Relaxed surfaces of LaYTi2O6 (Pmc21)

Miller indices refer to the conventional cell with roughly a = 7.8 Å, b = 5.5 Å, c = 5.7 Å. A slab's termination, or an adsorbate's site, needn't be the most stable one. Unless it was free, the lattice is the bulk crystal's, which may come from another functional.

A (010) slab (8 La, 48 O, 16 Ti and 8 Y atoms), relaxed in r2SCAN+U:
80
Lattice="5.7064 0 0 0 15.6097 0 0 0 26.022" pbc="T T F"
O 2.218 2.21 8.035
O 2.219 10.016 8.04
O 2.211 5.588 8.057
O 2.214 13.4 8.057
La 3.287 7.769 8.496
La 3.299 15.575 8.49
O 0.5 0.018 8.631
O 0.516 7.824 8.64
Ti 0.584 1.937 8.88
Y 3.445 3.891 8.911
Ti 0.554 5.788 8.915
Ti 0.584 9.745 8.879
Y 3.449 11.705 8.913
Ti 0.555 13.597 8.914
O 5.704 3.913 9.083
O 5.705 11.723 9.075
O 4.245 6.211 9.94
O 4.242 14.021 9.937
O 4.174 1.59 9.998
O 4.178 9.397 9.995
O 1.193 1.864 10.707
O 1.206 5.988 10.721
O 1.193 9.674 10.704
O 1.2 13.796 10.722
O 2.916 3.934 11.006
O 2.918 11.744 11.008
La 5.612 0.005 11.523
La 5.616 7.811 11.516
Ti 3.08 1.977 11.614
Ti 3.081 5.836 11.626
Ti 3.082 9.783 11.612
Ti 3.081 13.642 11.628
Y 0.645 3.907 11.788
Y 0.647 11.715 11.793
O 3.152 7.763 12.132
O 3.151 15.565 12.137
O 4.802 2.463 12.745
O 4.803 10.264 12.745
O 4.832 5.359 12.77
O 4.83 13.163 12.775
O 1.978 2.446 13.251
O 1.948 5.344 13.281
O 1.977 10.248 13.251
O 1.948 13.147 13.282
O 0.297 0.041 13.899
O 0.297 7.843 13.892
Y 3.505 3.897 14.232
Y 3.502 11.7 14.237
Ti 0.231 1.969 14.4
Ti 0.231 5.825 14.41
Ti 0.231 9.772 14.398
Ti 0.232 13.629 14.414
La 2.763 7.8 14.509
La 2.768 15.603 14.514
O 0.07 3.872 15.019
O 0.069 11.675 15.016
O 4.06 1.822 15.306
O 4.052 5.94 15.32
O 4.059 9.622 15.306
O 4.052 13.741 15.321
O 1.335 6.213 16.032
O 1.331 14.013 16.033
O 1.389 1.59 16.088
O 1.389 9.398 16.084
O 2.85 3.891 16.959
O 2.856 11.693 16.954
Ti 3.412 2.017 17.114
Y 0.593 3.909 17.117
Ti 3.437 5.866 17.144
Ti 3.413 9.813 17.115
Y 0.599 11.709 17.115
Ti 3.439 13.666 17.146
O 3.357 7.791 17.392
O 3.372 15.591 17.38
La 0.438 0.026 17.53
La 0.45 7.831 17.532
O 5.067 2.215 17.972
O 5.072 5.594 17.986
O 5.073 10.011 17.97
O 5.075 13.394 17.985

A (010) slab (8 La, 48 O, 16 Ti and 8 Y atoms), relaxed in r2SCAN+U:
80
Lattice="5.7064 0 0 0 15.6097 0 0 0 26.022" pbc="T T F"
O 2.206 2.239 6.778
O 2.201 5.591 6.799
O 2.206 10.044 6.777
O 2.201 13.393 6.801
La 3.208 7.78 7.255
La 3.204 15.583 7.258
O 0.616 0.038 7.437
O 0.614 7.843 7.437
Ti 0.568 1.952 7.623
Ti 0.568 9.757 7.624
Y 3.413 3.9 7.664
O 5.656 3.916 7.745
Ti 0.539 5.768 7.665
Y 3.413 11.701 7.666
O 5.656 11.72 7.746
Ti 0.538 13.571 7.667
O 4.178 1.588 8.737
O 4.268 6.226 8.654
O 4.177 9.395 8.737
O 4.27 14.031 8.656
O 1.188 1.913 9.459
O 1.218 5.983 9.47
O 1.188 9.718 9.46
O 1.22 13.789 9.471
O 2.938 3.947 9.78
O 2.939 11.752 9.782
La 5.642 0.013 10.242
La 5.641 7.817 10.241
Ti 3.09 1.979 10.36
Ti 3.092 5.853 10.374
Ti 3.09 9.784 10.362
Ti 3.093 13.656 10.377
Y 0.664 3.914 10.578
Y 0.665 11.718 10.581
O 3.163 7.758 10.88
O 3.163 15.563 10.881
O 4.801 2.464 11.488
O 4.839 5.37 11.517
O 4.8 10.269 11.49
O 4.839 13.174 11.52
O 1.985 2.435 12.003
O 1.945 5.34 12.032
O 1.985 10.239 12.005
O 1.946 13.144 12.035
O 0.306 0.047 12.652
O 0.305 7.851 12.651
Y 3.523 3.891 12.935
Y 3.521 11.695 12.941
Ti 0.242 1.954 13.151
Ti 0.24 5.824 13.164
Ti 0.242 9.758 13.152
Ti 0.24 13.628 13.166
La 2.794 7.791 13.294
La 2.795 15.597 13.295
O 0.091 3.857 13.74
O 0.089 11.661 13.743
O 4.072 1.83 14.057
O 4.041 5.884 14.066
O 4.071 9.632 14.057
O 4.041 13.69 14.066
O 1.326 6.213 14.789
O 1.327 14.021 14.788
O 1.419 1.58 14.877
O 1.416 9.384 14.875
O 2.794 3.891 15.809
O 2.798 11.693 15.798
Ti 3.39 2.04 15.863
Y 0.555 3.906 15.861
Ti 3.418 5.848 15.904
Ti 3.391 9.843 15.863
Y 0.557 11.706 15.862
Ti 3.421 13.653 15.904
O 3.476 7.764 16.079
O 3.479 15.569 16.078
La 0.346 0.023 16.269
La 0.35 7.826 16.272
O 5.053 2.213 16.729
O 5.053 10.016 16.73
O 5.06 13.369 16.749
O 5.06 5.565 16.75

A (010) slab with H2O added as an adsorbate (2 H, 8 La, 49 O, 16 Ti and 8 Y atoms), relaxed in r2SCAN+U with the first 24 atoms held:
83
Lattice="5.7064 0 0 0 15.6097 0 0 0 26.022" pbc="T T F"
O 2.206 2.239 6.778
O 2.201 5.591 6.799
O 2.206 10.044 6.777
O 2.201 13.393 6.801
La 3.208 7.78 7.255
La 3.204 15.583 7.258
O 0.616 0.038 7.437
O 0.614 7.843 7.437
Ti 0.568 1.952 7.623
Ti 0.568 9.757 7.624
Y 3.413 3.9 7.664
O 5.656 3.916 7.745
Ti 0.539 5.768 7.665
Y 3.413 11.701 7.666
O 5.656 11.72 7.746
Ti 0.538 13.571 7.667
O 4.178 1.588 8.737
O 4.268 6.226 8.654
O 4.177 9.395 8.737
O 4.27 14.031 8.656
O 1.188 1.913 9.459
O 1.218 5.983 9.47
O 1.188 9.718 9.46
O 1.22 13.789 9.471
O 2.94 3.947 9.775
O 2.934 11.752 9.783
La 5.636 0.021 10.226
La 5.639 7.811 10.236
Ti 3.098 1.993 10.376
Ti 3.101 5.841 10.384
Ti 3.084 9.782 10.358
Ti 3.087 13.659 10.366
Y 0.675 3.912 10.589
Y 0.658 11.717 10.577
O 3.156 7.762 10.875
O 3.155 15.563 10.866
O 4.811 2.457 11.493
O 4.851 5.381 11.513
O 4.79 10.269 11.493
O 4.824 13.168 11.519
O 1.987 2.441 12.015
O 1.972 10.243 12.005
O 1.936 13.151 12.038
O 1.972 5.348 12.056
O 0.301 0.023 12.621
O 0.296 7.856 12.653
Y 3.51 11.699 12.926
Ti 0.235 1.954 13.136
Y 3.504 3.907 13.051
Ti 0.216 5.825 13.151
Ti 0.224 9.762 13.153
Ti 0.219 13.629 13.159
La 2.795 7.798 13.269
La 2.752 15.569 13.256
O 0.074 11.666 13.745
O 0.075 3.858 13.769
O 4.076 1.754 14.032
O 4.125 6.003 14.096
O 4.038 9.656 14.071
O 4.029 13.703 14.087
O 1.373 1.542 14.843
O 1.296 6.201 14.82
O 1.308 14.008 14.802
O 1.373 9.385 14.886
O 2.867 3.846 15.387
Ti 3.405 1.999 15.808
Y 0.649 3.873 15.878
Ti 3.128 5.881 15.853
Ti 3.336 9.836 15.883
Y 0.513 11.714 15.871
O 2.756 11.711 15.861
Ti 3.381 13.648 15.912
O 3.406 7.807 16.125
O 3.41 15.6 16.128
La 0.265 7.849 16.234
La 0.359 0.012 16.27
O 5.014 2.258 16.711
O 5.027 10.015 16.744
O 4.875 5.448 16.829
O 5.031 13.391 16.76
O 1.777 5.484 17.402
H 4.834 5.24 17.768
H 2.173 5.225 18.238

A (010) slab with H2O added as an adsorbate (2 H, 8 La, 49 O, 16 Ti and 8 Y atoms), relaxed in r2SCAN+U with the first 24 atoms held:
83
Lattice="5.7064 0 0 0 15.6097 0 0 0 26.022" pbc="T T F"
O 2.206 2.239 6.778
O 2.201 5.591 6.799
O 2.206 10.044 6.777
O 2.201 13.393 6.801
La 3.208 7.78 7.255
La 3.204 15.583 7.258
O 0.616 0.038 7.437
O 0.614 7.843 7.437
Ti 0.568 1.952 7.623
Ti 0.568 9.757 7.624
Y 3.413 3.9 7.664
O 5.656 3.916 7.745
Ti 0.539 5.768 7.665
Y 3.413 11.701 7.666
O 5.656 11.72 7.746
Ti 0.538 13.571 7.667
O 4.178 1.588 8.737
O 4.268 6.226 8.654
O 4.177 9.395 8.737
O 4.27 14.031 8.656
O 1.188 1.913 9.459
O 1.218 5.983 9.47
O 1.188 9.718 9.46
O 1.22 13.789 9.471
O 2.939 3.949 9.786
O 2.938 11.752 9.779
La 5.64 0.006 10.24
La 5.643 7.825 10.24
Ti 3.086 1.973 10.353
Ti 3.093 5.864 10.361
Ti 3.091 9.79 10.371
Ti 3.092 13.65 10.386
Y 0.669 3.915 10.578
Y 0.661 11.715 10.583
O 3.165 7.761 10.88
O 3.157 15.563 10.885
O 4.797 2.463 11.482
O 4.844 5.381 11.512
O 4.803 10.256 11.487
O 4.836 13.175 11.52
O 1.984 2.431 12.002
O 1.958 5.36 12.035
O 1.974 10.24 12.004
O 1.939 13.141 12.038
O 0.291 0.058 12.662
O 0.305 7.827 12.652
Y 3.538 3.908 12.888
Y 3.489 11.697 12.999
Ti 0.231 1.961 13.149
Ti 0.232 9.76 13.144
Ti 0.243 5.822 13.168
Ti 0.227 13.632 13.157
La 2.784 0.028 13.294
La 2.793 7.754 13.29
O 0.119 3.86 13.697
O 0.057 11.664 13.756
O 4.053 9.611 14.02
O 4.035 13.736 14.047
O 4.051 1.886 14.095
O 4.085 5.842 14.117
O 1.346 6.173 14.83
O 1.381 9.371 14.84
O 1.309 14.027 14.786
O 1.384 1.59 14.897
O 2.82 11.687 15.577
Ti 3.364 9.832 15.818
Ti 3.31 2.058 15.907
Y 0.434 3.901 15.86
Ti 3.289 5.832 15.937
Y 0.568 11.707 15.853
Ti 3.393 13.66 15.869
O 2.652 3.868 16.048
O 3.458 7.811 16.028
O 3.431 15.557 16.074
La 0.278 0.024 16.242
La 0.253 7.813 16.214
O 4.997 10.044 16.699
O 5.008 13.35 16.722
O 4.985 2.195 16.77
O 5.02 5.549 16.811
O 2.073 6.471 17.932
H 2.809 6.994 18.277
H 1.848 5.805 18.592

A (010) slab with H2O added as an adsorbate (2 H, 8 La, 49 O, 16 Ti and 8 Y atoms), relaxed in r2SCAN+U with the first 24 atoms held:
83
Lattice="5.7064 0 0 0 15.6097 0 0 0 26.022" pbc="T T F"
O 2.206 2.239 6.778
O 2.201 5.591 6.799
O 2.206 10.044 6.777
O 2.201 13.393 6.801
La 3.208 7.78 7.255
La 3.204 15.583 7.258
O 0.616 0.038 7.437
O 0.614 7.843 7.437
Ti 0.568 1.952 7.623
Ti 0.568 9.757 7.624
Y 3.413 3.9 7.664
O 5.656 3.916 7.745
Ti 0.539 5.768 7.665
Y 3.413 11.701 7.666
O 5.656 11.72 7.746
Ti 0.538 13.571 7.667
O 4.178 1.588 8.737
O 4.268 6.226 8.654
O 4.177 9.395 8.737
O 4.27 14.031 8.656
O 1.188 1.913 9.459
O 1.218 5.983 9.47
O 1.188 9.718 9.46
O 1.22 13.789 9.471
O 2.945 3.943 9.779
O 2.923 11.75 9.78
La 5.641 0.021 10.246
La 5.636 7.808 10.238
Ti 3.073 9.77 10.341
Ti 3.087 13.671 10.349
Ti 3.094 1.988 10.384
Ti 3.101 5.841 10.393
Y 0.682 3.921 10.588
Y 0.658 11.727 10.568
O 3.15 7.763 10.881
O 3.163 15.567 10.89
O 4.856 2.41 11.507
O 4.844 5.378 11.505
O 4.795 10.255 11.471
O 4.814 13.16 11.467
O 1.984 2.43 12.01
O 1.971 10.237 11.998
O 1.955 13.158 12.04
O 1.96 5.352 12.051
O 0.273 7.877 12.659
O 0.292 15.531 12.679
Y 3.539 11.713 12.823
Ti 0.225 1.973 13.149
Y 3.483 3.927 13.083
Ti 0.205 5.835 13.148
Ti 0.22 9.773 13.142
Ti 0.231 13.63 13.156
La 2.787 7.844 13.286
La 2.777 15.543 13.292
O 0.104 11.701 13.683
O 0.038 3.9 13.792
O 4.054 1.808 14.015
O 4.117 6.053 14.085
O 4.026 9.741 14.106
O 4.051 13.684 14.104
O 1.315 1.544 14.792
O 1.283 6.249 14.799
O 1.324 9.444 14.904
O 1.377 13.945 14.928
O 2.825 3.883 15.328
Ti 3.379 1.959 15.813
Ti 3.086 5.863 15.824
Y 0.631 3.863 15.885
Ti 3.263 9.84 15.92
Y 0.399 11.66 15.862
Ti 3.279 13.523 15.907
O 3.438 0.04 16.041
O 3.374 7.815 16.094
La 0.168 7.829 16.2
O 2.59 11.685 16.152
La 0.212 15.566 16.202
O 4.966 2.272 16.708
O 4.838 5.449 16.816
O 4.969 9.986 16.789
O 4.949 13.377 16.765
O 1.751 5.496 17.382
H 4.765 5.227 17.749
H 2.132 5.262 18.232

A (010) slab (8 La, 48 O, 16 Ti and 8 Y atoms), relaxed in r2SCAN+U with the first 24 atoms held:
80
Lattice="5.7064 0 0 0 15.6097 0 0 0 26.022" pbc="T T F"
O 2.206 2.239 6.778
O 2.201 5.591 6.799
O 2.206 10.044 6.777
O 2.201 13.393 6.801
La 3.208 7.78 7.255
La 3.204 15.583 7.258
O 0.616 0.038 7.437
O 0.614 7.843 7.437
Ti 0.568 1.952 7.623
Ti 0.568 9.757 7.624
Y 3.413 3.9 7.664
O 5.656 3.916 7.745
Ti 0.539 5.768 7.665
Y 3.413 11.701 7.666
O 5.656 11.72 7.746
Ti 0.538 13.571 7.667
O 4.178 1.588 8.737
O 4.268 6.226 8.654
O 4.177 9.395 8.737
O 4.27 14.031 8.656
O 1.188 1.913 9.459
O 1.218 5.983 9.47
O 1.188 9.718 9.46
O 1.22 13.789 9.471
O 2.945 3.943 9.78
O 2.925 11.75 9.78
La 5.64 0.02 10.246
La 5.639 7.807 10.244
Ti 3.078 9.771 10.342
Ti 3.088 13.673 10.349
Ti 3.088 1.986 10.382
Ti 3.099 5.841 10.395
Y 0.669 3.92 10.582
Y 0.663 11.728 10.566
O 3.152 7.759 10.885
O 3.163 15.567 10.891
O 4.842 2.419 11.514
O 4.842 5.374 11.513
O 4.803 10.258 11.472
O 4.818 13.16 11.463
O 1.973 2.423 12.003
O 1.937 5.333 12.037
O 1.983 10.239 11.998
O 1.959 13.16 12.038
O 0.289 7.886 12.672
O 0.284 15.534 12.674
Y 3.55 11.722 12.822
Y 3.467 3.908 13.065
Ti 0.232 9.781 13.147
Ti 0.219 1.967 13.155
Ti 0.228 5.836 13.156
Ti 0.24 13.639 13.153
La 2.786 7.864 13.296
La 2.783 15.547 13.3
O 0.121 11.706 13.679
O 0.03 3.9 13.792
O 4.041 1.827 14.017
O 4.037 5.98 14.018
O 4.057 9.738 14.093
O 4.06 13.679 14.103
O 1.332 1.543 14.767
O 1.327 6.267 14.77
O 1.389 9.465 14.917
O 1.383 13.954 14.921
O 2.847 3.905 15.478
Ti 3.4 1.964 15.835
Ti 3.4 5.846 15.838
Y 0.606 3.906 15.862
Ti 3.317 9.874 15.907
Y 0.441 11.712 15.853
Ti 3.319 13.548 15.917
O 3.461 0.037 16.046
O 3.463 7.774 16.044
O 2.625 11.711 16.147
La 0.263 7.831 16.236
La 0.264 15.593 16.238
O 5.019 2.252 16.69
O 5.018 5.558 16.692
O 4.988 10.02 16.768
O 4.988 13.403 16.776

A (010) slab with NH3 added as an adsorbate (3 H, 8 La, 1 N, 48 O, 16 Ti and 8 Y atoms), relaxed in r2SCAN+U with the first 24 atoms held:
84
Lattice="5.7064 0 0 0 15.6097 0 0 0 26.022" pbc="T T F"
O 2.206 2.239 6.778
O 2.201 5.591 6.799
O 2.206 10.044 6.777
O 2.201 13.393 6.801
La 3.208 7.78 7.255
La 3.204 15.583 7.258
O 0.616 0.038 7.437
O 0.614 7.843 7.437
Ti 0.568 1.952 7.623
Ti 0.568 9.757 7.624
Y 3.413 3.9 7.664
O 5.656 3.916 7.745
Ti 0.539 5.768 7.665
Y 3.413 11.701 7.666
O 5.656 11.72 7.746
Ti 0.538 13.571 7.667
O 4.178 1.588 8.737
O 4.268 6.226 8.654
O 4.177 9.395 8.737
O 4.27 14.031 8.656
O 1.188 1.913 9.459
O 1.218 5.983 9.47
O 1.188 9.718 9.46
O 1.22 13.789 9.471
O 2.924 3.945 9.778
O 2.946 11.748 9.782
La 5.643 0.004 10.249
La 5.637 7.825 10.241
Ti 3.08 1.966 10.34
Ti 3.085 5.868 10.347
Ti 3.087 9.791 10.383
Ti 3.102 13.646 10.395
Y 0.662 3.921 10.564
Y 0.67 11.727 10.586
O 3.158 7.762 10.889
O 3.155 15.564 10.888
O 4.806 2.451 11.472
O 4.814 5.355 11.46
O 4.839 10.226 11.512
O 4.844 13.184 11.515
O 1.988 2.435 11.998
O 1.956 5.354 12.037
O 1.972 10.229 12.005
O 1.942 13.137 12.039
O 0.304 0.085 12.683
O 0.275 7.731 12.665
Y 3.552 3.915 12.819
Ti 0.235 5.837 13.146
Y 3.468 11.714 13.065
Ti 0.239 1.98 13.151
Ti 0.218 9.77 13.151
Ti 0.234 13.643 13.162
La 2.792 0.059 13.296
La 2.776 7.735 13.298
O 0.117 3.904 13.673
O 0.026 11.701 13.786
O 4.043 9.618 14.017
O 4.044 13.794 14.025
O 4.071 1.915 14.093
O 4.052 5.867 14.113
O 1.332 9.349 14.764
O 1.328 14.054 14.777
O 1.4 1.699 14.935
O 1.365 6.162 14.911
O 2.848 11.7 15.451
Y 0.425 3.935 15.849
Ti 3.395 9.774 15.828
Ti 3.392 13.648 15.839
Ti 3.296 2.098 15.896
Ti 3.309 5.76 15.93
Y 0.606 11.719 15.853
O 3.446 7.843 16.055
O 3.429 15.571 16.091
La 0.238 0.039 16.241
O 2.603 3.939 16.176
La 0.267 7.794 16.238
O 5.01 10.063 16.686
O 4.998 13.348 16.708
O 4.95 2.254 16.771
O 4.983 5.618 16.793
H 2.489 0.015 18.276
N 1.536 0.006 18.638
H 1.425 14.757 19.167
H 1.439 0.781 19.283

A (010) slab with CO added as an adsorbate (1 C, 8 La, 49 O, 16 Ti and 8 Y atoms), relaxed in r2SCAN+U with the first 24 atoms held:
82
Lattice="5.7064 0 0 0 15.6097 0 0 0 26.022" pbc="T T F"
O 2.206 2.239 6.778
O 2.201 5.591 6.799
O 2.206 10.044 6.777
O 2.201 13.393 6.801
La 3.208 7.78 7.255
La 3.204 15.583 7.258
O 0.616 0.038 7.437
O 0.614 7.843 7.437
Ti 0.568 1.952 7.623
Ti 0.568 9.757 7.624
Y 3.413 3.9 7.664
O 5.656 3.916 7.745
Ti 0.539 5.768 7.665
Y 3.413 11.701 7.666
O 5.656 11.72 7.746
Ti 0.538 13.571 7.667
O 4.178 1.588 8.737
O 4.268 6.226 8.654
O 4.177 9.395 8.737
O 4.27 14.031 8.656
O 1.188 1.913 9.459
O 1.218 5.983 9.47
O 1.188 9.718 9.46
O 1.22 13.789 9.471
O 2.942 3.939 9.794
O 2.935 11.755 9.785
La 5.632 7.832 10.23
La 5.645 15.605 10.24
Ti 3.086 1.963 10.354
Ti 3.085 5.874 10.356
Ti 3.089 9.795 10.384
Ti 3.09 13.639 10.378
Y 0.669 3.921 10.568
Y 0.647 11.708 10.604
O 3.149 7.764 10.872
O 3.153 15.548 10.869
O 4.853 2.41 11.52
O 4.826 5.364 11.481
O 4.79 10.26 11.494
O 4.838 13.175 11.51
O 1.99 2.404 11.998
O 1.933 5.351 12.018
O 1.97 10.248 12.016
O 1.889 13.14 12.071
O 0.282 7.834 12.616
O 0.307 15.537 12.663
Y 3.539 3.945 12.87
Y 3.456 11.7 13.07
Ti 0.292 1.98 13.183
Ti 0.225 5.842 13.151
Ti 0.212 9.761 13.152
Ti 0.182 13.669 13.182
La 2.75 7.772 13.295
La 2.797 15.577 13.288
O 0.071 3.914 13.711
O 0.047 11.709 13.74
O 4.072 1.939 14.04
O 4.066 9.594 14.026
O 4.159 13.799 14
O 4.019 5.88 14.06
O 1.37 14.02 14.669
O 1.363 1.669 14.808
O 1.304 6.174 14.812
O 1.368 9.301 14.815
O 2.753 11.655 15.438
Ti 3.422 1.998 15.744
Y 0.539 3.973 15.825
Ti 3.338 9.838 15.807
O 2.753 3.861 15.887
Ti 3.375 5.831 15.908
Y 0.486 11.778 15.924
O 3.332 0.127 15.96
Ti 3.092 13.638 15.989
O 3.432 7.763 16.067
La 0.289 7.835 16.272
La 0.277 15.437 16.415
O 4.976 2.252 16.623
O 4.945 13.396 16.585
O 4.988 10.043 16.682
O 5.031 5.592 16.757
C 2.036 13.873 17.624
O 1.436 14.528 18.467

A (010) slab with CO added as an adsorbate (1 C, 8 La, 49 O, 16 Ti and 8 Y atoms, net moment 2 μB), relaxed in r2SCAN+U with the first 24 atoms held:
82
Lattice="5.7064 0 0 0 15.6097 0 0 0 26.022" pbc="T T F"
O 2.206 2.239 6.778
O 2.201 5.591 6.799
O 2.206 10.044 6.777
O 2.201 13.393 6.801
La 3.208 7.78 7.255
La 3.204 15.583 7.258
O 0.616 0.038 7.437
O 0.614 7.843 7.437
Ti 0.568 1.952 7.623
Ti 0.568 9.757 7.624
Y 3.413 3.9 7.664
O 5.656 3.916 7.745
Ti 0.539 5.768 7.665
Y 3.413 11.701 7.666
O 5.656 11.72 7.746
Ti 0.538 13.571 7.667
O 4.178 1.588 8.737
O 4.268 6.226 8.654
O 4.177 9.395 8.737
O 4.27 14.031 8.656
O 1.188 1.913 9.459
O 1.218 5.983 9.47
O 1.188 9.718 9.46
O 1.22 13.789 9.471
O 2.947 3.94 9.791
O 2.934 11.752 9.794
La 5.646 0.028 10.238
La 5.647 7.805 10.269
Ti 3.079 9.767 10.346
Ti 3.082 1.967 10.361
Ti 3.101 5.862 10.368
Ti 3.085 13.667 10.365
Y 0.677 3.914 10.607
Y 0.654 11.721 10.58
O 3.161 7.767 10.89
O 3.16 15.561 10.88
O 4.85 2.387 11.485
O 4.864 5.416 11.482
O 4.793 10.255 11.48
O 4.811 13.181 11.534
O 1.983 2.395 12
O 1.962 5.363 12.02
O 1.967 10.243 12.001
O 1.932 13.158 12.043
O 0.36 0.036 12.609
O 0.311 7.876 12.729
Y 3.504 3.919 12.925
Y 3.518 11.678 12.858
Ti 0.159 1.913 13.195
Ti 0.257 5.809 13.166
Ti 0.219 9.774 13.165
Ti 0.246 13.636 13.184
La 2.799 7.806 13.33
La 2.764 15.593 13.285
O 0.07 3.816 13.597
O 0.041 11.672 13.689
O 4.241 1.642 14.029
O 4.128 6.027 14.069
O 4.042 9.675 14.097
O 3.997 13.66 14.161
O 1.359 1.561 14.69
O 1.316 6.185 14.794
O 1.229 13.947 14.816
O 2.9 3.889 14.994
O 1.348 9.548 15.006
Ti 3.237 5.638 15.815
Y 0.376 11.687 15.848
Y 0.544 3.801 15.853
Ti 3.183 9.861 15.89
Ti 3.306 13.641 15.881
Ti 3.148 2.085 15.988
O 3.299 7.698 16.011
La 5.666 7.738 16.104
O 2.557 11.854 16.134
O 2.978 15.454 16.22
La 0.366 0.148 16.385
O 5.014 2.065 16.576
O 4.872 5.504 16.605
O 4.849 10.02 16.743
O 4.901 13.441 16.718
C 2.424 3.255 17.266
O 2.199 4.573 17.288

A (010) slab with CO added as an adsorbate (1 C, 8 La, 49 O, 16 Ti and 8 Y atoms), relaxed in r2SCAN+U with the first 24 atoms held:
82
Lattice="5.7064 0 0 0 15.6097 0 0 0 26.022" pbc="T T F"
O 2.206 2.239 6.778
O 2.201 5.591 6.799
O 2.206 10.044 6.777
O 2.201 13.393 6.801
La 3.208 7.78 7.255
La 3.204 15.583 7.258
O 0.616 0.038 7.437
O 0.614 7.843 7.437
Ti 0.568 1.952 7.623
Ti 0.568 9.757 7.624
Y 3.413 3.9 7.664
O 5.656 3.916 7.745
Ti 0.539 5.768 7.665
Y 3.413 11.701 7.666
O 5.656 11.72 7.746
Ti 0.538 13.571 7.667
O 4.178 1.588 8.737
O 4.268 6.226 8.654
O 4.177 9.395 8.737
O 4.27 14.031 8.656
O 1.188 1.913 9.459
O 1.218 5.983 9.47
O 1.188 9.718 9.46
O 1.22 13.789 9.471
O 2.94 3.935 9.78
O 2.938 11.755 9.796
La 5.644 0.031 10.245
La 5.638 7.795 10.245
Ti 3.073 9.759 10.332
Ti 3.082 1.988 10.376
Ti 3.099 5.834 10.401
Ti 3.091 13.677 10.356
Y 0.66 3.919 10.596
Y 0.661 11.724 10.569
O 3.14 7.752 10.874
O 3.157 15.573 10.877
O 4.845 2.405 11.512
O 4.834 5.368 11.502
O 4.798 10.259 11.456
O 4.841 13.196 11.512
O 1.943 2.411 12.015
O 1.928 5.313 12.039
O 1.975 10.232 11.986
O 1.949 13.175 12.031
O 0.303 0.04 12.661
O 0.277 7.876 12.662
Y 3.544 11.676 12.806
Y 3.413 3.888 13.11
Ti 0.224 9.76 13.138
Ti 0.139 1.921 13.198
Ti 0.208 5.817 13.161
Ti 0.279 13.626 13.185
La 2.779 7.844 13.301
La 2.77 15.59 13.285
O 0.027 3.835 13.741
O 0.099 11.663 13.655
O 4.148 1.742 14.001
O 4.022 5.957 13.998
O 4.043 9.717 14.068
O 4.039 13.601 14.09
O 1.369 1.568 14.648
O 1.296 6.313 14.738
O 1.301 13.913 14.833
O 1.379 9.494 14.943
O 2.755 3.932 15.372
Ti 3.343 5.822 15.816
Y 0.456 11.67 15.81
Ti 3.376 13.613 15.799
Y 0.512 3.838 15.927
Ti 3.299 9.894 15.882
Ti 3.084 1.979 15.969
O 3.454 7.762 16.001
O 3.278 15.466 15.979
O 2.636 11.773 16.08
La 0.203 7.803 16.238
La 0.276 0.187 16.43
O 4.94 2.211 16.56
O 4.974 5.544 16.673
O 4.958 10.019 16.749
O 4.925 13.362 16.675
C 2.028 1.772 17.604
O 1.429 1.13 18.462

A (010) slab (8 La, 48 O, 16 Ti and 8 Y atoms, net moment 2 μB), relaxed in r2SCAN+U with the first 24 atoms held:
80
Lattice="5.7064 0 0 0 15.6097 0 0 0 26.022" pbc="T T F"
O 2.206 2.239 6.778
O 2.201 5.591 6.799
O 2.206 10.044 6.777
O 2.201 13.393 6.801
La 3.208 7.78 7.255
La 3.204 15.583 7.258
O 0.616 0.038 7.437
O 0.614 7.843 7.437
Ti 0.568 1.952 7.623
Ti 0.568 9.757 7.624
Y 3.413 3.9 7.664
O 5.656 3.916 7.745
Ti 0.539 5.768 7.665
Y 3.413 11.701 7.666
O 5.656 11.72 7.746
Ti 0.538 13.571 7.667
O 4.178 1.588 8.737
O 4.268 6.226 8.654
O 4.177 9.395 8.737
O 4.27 14.031 8.656
O 1.188 1.913 9.459
O 1.218 5.983 9.47
O 1.188 9.718 9.46
O 1.22 13.789 9.471
O 2.927 3.933 9.773
O 2.937 11.754 9.789
La 5.641 0.01 10.225
La 5.633 7.812 10.233
Ti 3.077 1.977 10.357
Ti 3.098 5.845 10.371
Ti 3.085 9.785 10.373
Ti 3.09 13.648 10.385
Y 0.665 3.93 10.584
Y 0.651 11.71 10.572
O 3.143 7.753 10.858
O 3.148 15.549 10.863
O 4.827 2.406 11.522
O 4.795 5.316 11.482
O 4.839 10.224 11.508
O 4.828 13.159 11.51
O 1.982 2.406 12.002
O 1.954 5.318 12.048
O 1.981 10.235 11.996
O 1.876 13.132 12.072
O 0.3 7.735 12.623
O 0.315 15.54 12.625
Y 3.507 3.921 12.977
Y 3.465 11.698 13.066
Ti 0.21 13.659 13.148
Ti 0.216 1.962 13.161
Ti 0.233 5.839 13.155
Ti 0.225 9.767 13.154
La 2.798 0.048 13.278
La 2.773 7.769 13.268
O 0.066 3.929 13.744
O 0.039 11.752 13.74
O 4.061 9.635 14.01
O 4.172 13.853 13.997
O 4.042 1.905 14.077
O 4.072 5.972 14.061
O 1.336 9.338 14.737
O 1.344 14.037 14.697
O 1.295 1.604 14.759
O 1.407 6.218 14.869
O 2.849 11.703 15.368
O 2.811 3.91 15.739
Ti 3.437 9.764 15.834
Ti 3.426 1.931 15.923
Y 0.562 3.859 15.856
Ti 3.392 5.758 15.866
Y 0.612 11.774 15.869
Ti 3.366 13.599 15.853
O 3.195 0.062 16.097
O 3.474 7.853 16.089
La 0.344 7.778 16.247
La 0.528 15.561 16.35
O 5.056 5.569 16.717
O 5.047 10.102 16.671
O 5.046 13.479 16.654
O 5.072 2.172 16.759
